Relaxed structures from a DFT study of HNEtMe adsorbed on Si(100)-(2×1), with one Cl on each dimer atom

They can include metastable forms and reference structures, such as a clean host or a free molecule. Learned potentials proposed many of the starting structures, and made any amorphous part.

A slab (C3Cl8H25NSi56), relaxed in r2SCAN+rVV10 with the first 32 atoms held:
93
Lattice="10.8715 0 0 0 10.8715 0 0 0 32" pbc="T T F"
H 0.805 0.805 5.004
H 6.24 0.804 5
H 1.913 1.913 5.004
H 7.35 1.914 5
H 3.523 3.523 5.004
H 8.958 3.522 5
H 4.63 4.63 5.004
H 10.068 4.632 5
H 0.804 6.24 5
H 6.241 6.241 5.004
H 7.348 7.348 5.004
H 1.914 7.35 5
H 3.522 8.958 5
H 8.959 8.959 5.004
H 4.632 10.068 5
H 10.066 10.066 5.004
Si 0 0 5.927
Si 5.436 0 5.927
Si 2.718 2.718 5.927
Si 8.154 2.718 5.927
Si 0 5.436 5.927
Si 5.436 5.436 5.927
Si 2.718 8.154 5.927
Si 8.154 8.154 5.927
Si 4.077 1.359 7.286
Si 9.513 1.359 7.286
Si 1.359 4.077 7.286
Si 6.795 4.077 7.286
Si 4.077 6.795 7.286
Si 9.513 6.795 7.286
Si 1.359 9.513 7.286
Si 6.795 9.513 7.286
Si 8.132 0.022 8.643
Si 5.458 2.696 8.643
Si 10.85 2.74 8.642
Si 8.176 5.414 8.642
Si 2.696 5.457 8.643
Si 0.021 8.133 8.643
Si 5.414 8.176 8.642
Si 2.74 10.85 8.642
Si 1.359 1.36 9.921
Si 4.077 4.076 9.922
Si 6.795 6.795 9.92
Si 9.512 9.514 9.923
Si 6.795 1.359 10.078
Si 9.511 4.076 10.077
Si 1.359 6.795 10.076
Si 4.078 9.514 10.077
Si 0 0.003 11.243
Si 2.719 2.717 11.244
Si 5.438 5.436 11.242
Si 8.152 8.154 11.244
Si 5.436 0.001 11.476
Si 8.153 2.718 11.477
Si 10.87 5.435 11.472
Si 2.718 8.155 11.47
Si 9.578 1.292 12.728
Si 4.012 1.426 12.728
Si 1.424 4.011 12.721
Si 6.727 4.142 12.727
Si 4.142 6.729 12.717
Si 9.447 6.861 12.721
Si 6.861 9.447 12.728
Si 1.292 9.578 12.719
Si 2.214 0.5 13.935
Si 0.507 2.214 13.936
Si 4.924 3.229 13.941
Si 3.214 4.941 13.935
Si 7.649 5.941 13.935
Si 5.936 7.648 13.935
Si 10.374 8.651 13.937
Si 8.663 10.361 13.94
Cl 2.687 5.498 15.843
Cl 0.048 8.124 15.848
Cl 2.71 -0.001 15.872
Cl 0.021 2.717 15.875
Cl 5.417 2.738 15.881
Cl 8.147 5.45 15.873
Cl 5.433 8.134 15.873
Cl 8.167 10.858 15.878
H 10.798 5.379 17.481
H 3.819 6.762 18.503
N 1.756 7.071 18.501
H 3.323 8.454 18.525
C 10.814 5.436 18.57
H 2.051 5.037 18.727
H 1.09 7.788 18.767
H 10.083 6.19 18.877
C 3.091 7.463 18.918
H 10.491 4.475 18.975
C 1.332 5.795 19.058
H 3.228 7.481 20.012
H 1.364 5.792 20.163

A slab (C3Cl8H25NSi56), relaxed in r2SCAN+rVV10 with the first 32 atoms held:
93
Lattice="10.8715 0 0 0 10.8715 0 0 0 32" pbc="T T F"
H 0.805 0.805 5.004
H 6.24 0.804 5
H 1.913 1.913 5.004
H 7.35 1.914 5
H 3.523 3.523 5.004
H 8.958 3.522 5
H 4.63 4.63 5.004
H 10.068 4.632 5
H 0.804 6.24 5
H 6.241 6.241 5.004
H 7.348 7.348 5.004
H 1.914 7.35 5
H 3.522 8.958 5
H 8.959 8.959 5.004
H 4.632 10.068 5
H 10.066 10.066 5.004
Si 0 0 5.927
Si 5.436 0 5.927
Si 2.718 2.718 5.927
Si 8.154 2.718 5.927
Si 0 5.436 5.927
Si 5.436 5.436 5.927
Si 2.718 8.154 5.927
Si 8.154 8.154 5.927
Si 4.077 1.359 7.286
Si 9.513 1.359 7.286
Si 1.359 4.077 7.286
Si 6.795 4.077 7.286
Si 4.077 6.795 7.286
Si 9.513 6.795 7.286
Si 1.359 9.513 7.286
Si 6.795 9.513 7.286
Si 8.132 0.022 8.644
Si 5.458 2.696 8.643
Si 10.85 2.74 8.643
Si 8.176 5.414 8.642
Si 2.696 5.458 8.643
Si 0.021 8.133 8.643
Si 5.415 8.176 8.643
Si 2.74 10.85 8.642
Si 1.36 1.358 9.922
Si 4.077 4.077 9.921
Si 6.797 6.795 9.921
Si 9.512 9.513 9.924
Si 6.795 1.359 10.078
Si 9.511 4.077 10.077
Si 1.358 6.795 10.076
Si 4.077 9.515 10.077
Si 0 0.001 11.246
Si 2.718 2.717 11.242
Si 5.439 5.436 11.24
Si 8.153 8.154 11.247
Si 5.436 0.002 11.476
Si 8.153 2.719 11.476
Si 10.869 5.436 11.473
Si 2.718 8.156 11.471
Si 9.578 1.295 12.728
Si 4.012 1.427 12.728
Si 1.425 4.012 12.718
Si 6.726 4.142 12.727
Si 4.142 6.728 12.714
Si 9.447 6.86 12.728
Si 6.859 9.447 12.728
Si 1.294 9.578 12.726
Si 2.214 0.505 13.937
Si 0.506 2.218 13.935
Si 4.921 3.233 13.939
Si 3.212 4.943 13.933
Si 7.646 5.94 13.936
Si 5.934 7.649 13.936
Si 10.369 8.657 13.942
Si 8.658 10.368 13.939
Cl 2.696 5.496 15.843
Cl 2.708 0.011 15.876
Cl 0.022 2.723 15.875
Cl 5.407 2.749 15.885
Cl 8.137 5.444 15.876
Cl 5.435 8.137 15.875
Cl 0.002 8.156 15.875
Cl 8.16 10.87 15.875
H 10.766 5.469 17.411
H 1.779 4.22 18.445
C 10.765 5.257 18.481
H 3.99 5.33 18.624
H 10.157 4.369 18.658
N 2.118 6.24 18.725
C 1.312 5.056 18.979
H 10.285 6.097 18.991
H 4.023 7.046 19.026
C 3.485 6.112 19.196
H 1.676 7.047 19.15
H 1.306 4.779 20.048
H 3.564 5.851 20.264

A slab (C3Cl8H25NSi56), relaxed in r2SCAN+rVV10 with the first 32 atoms held:
93
Lattice="10.8715 0 0 0 10.8715 0 0 0 32" pbc="T T F"
H 0.805 0.805 5.004
H 6.24 0.804 5
H 1.913 1.913 5.004
H 7.35 1.914 5
H 3.523 3.523 5.004
H 8.958 3.522 5
H 4.63 4.63 5.004
H 10.068 4.632 5
H 0.804 6.24 5
H 6.241 6.241 5.004
H 7.348 7.348 5.004
H 1.914 7.35 5
H 3.522 8.958 5
H 8.959 8.959 5.004
H 4.632 10.068 5
H 10.066 10.066 5.004
Si 0 0 5.927
Si 5.436 0 5.927
Si 2.718 2.718 5.927
Si 8.154 2.718 5.927
Si 0 5.436 5.927
Si 5.436 5.436 5.927
Si 2.718 8.154 5.927
Si 8.154 8.154 5.927
Si 4.077 1.359 7.286
Si 9.513 1.359 7.286
Si 1.359 4.077 7.286
Si 6.795 4.077 7.286
Si 4.077 6.795 7.286
Si 9.513 6.795 7.286
Si 1.359 9.513 7.286
Si 6.795 9.513 7.286
Si 8.133 0.022 8.644
Si 5.458 2.696 8.643
Si 10.85 2.739 8.644
Si 8.177 5.414 8.641
Si 2.697 5.457 8.643
Si 0.021 8.133 8.643
Si 5.415 8.176 8.643
Si 2.74 10.85 8.642
Si 1.36 1.357 9.922
Si 4.078 4.076 9.922
Si 6.798 6.795 9.921
Si 9.513 9.513 9.925
Si 6.795 1.359 10.079
Si 9.511 4.076 10.077
Si 1.359 6.795 10.076
Si 4.077 9.514 10.077
Si 0.001 0 11.247
Si 2.719 2.715 11.242
Si 5.44 5.436 11.24
Si 8.154 8.153 11.247
Si 5.436 0.001 11.477
Si 8.153 2.717 11.476
Si 10.87 5.436 11.472
Si 2.719 8.155 11.471
Si 9.579 1.293 12.729
Si 4.012 1.427 12.728
Si 1.425 4.01 12.716
Si 6.726 4.141 12.727
Si 4.144 6.728 12.714
Si 9.448 6.859 12.727
Si 6.86 9.446 12.729
Si 1.294 9.576 12.728
Si 2.215 0.503 13.938
Si 0.507 2.217 13.936
Si 4.921 3.232 13.939
Si 3.211 4.943 13.93
Si 7.649 5.938 13.937
Si 5.936 7.647 13.937
Si 10.371 8.654 13.945
Si 8.659 10.365 13.941
Cl 2.687 5.505 15.836
Cl 2.709 0.007 15.877
Cl 0.021 2.725 15.875
Cl 5.411 2.746 15.883
Cl 8.148 5.439 15.874
Cl 0.005 8.147 15.876
Cl 5.439 8.136 15.877
Cl 8.16 10.868 15.876
H 10.778 5.42 17.462
H 1.872 4.264 18.463
C 10.816 5.218 18.533
H 4.039 5.478 18.566
H 10.254 4.304 18.734
N 2.129 6.302 18.698
H 4.001 7.2 18.945
C 1.383 5.088 18.995
H 10.311 6.04 19.05
C 3.511 6.245 19.139
H 1.661 7.097 19.118
H 1.418 4.83 20.069
H 3.626 6.002 20.208
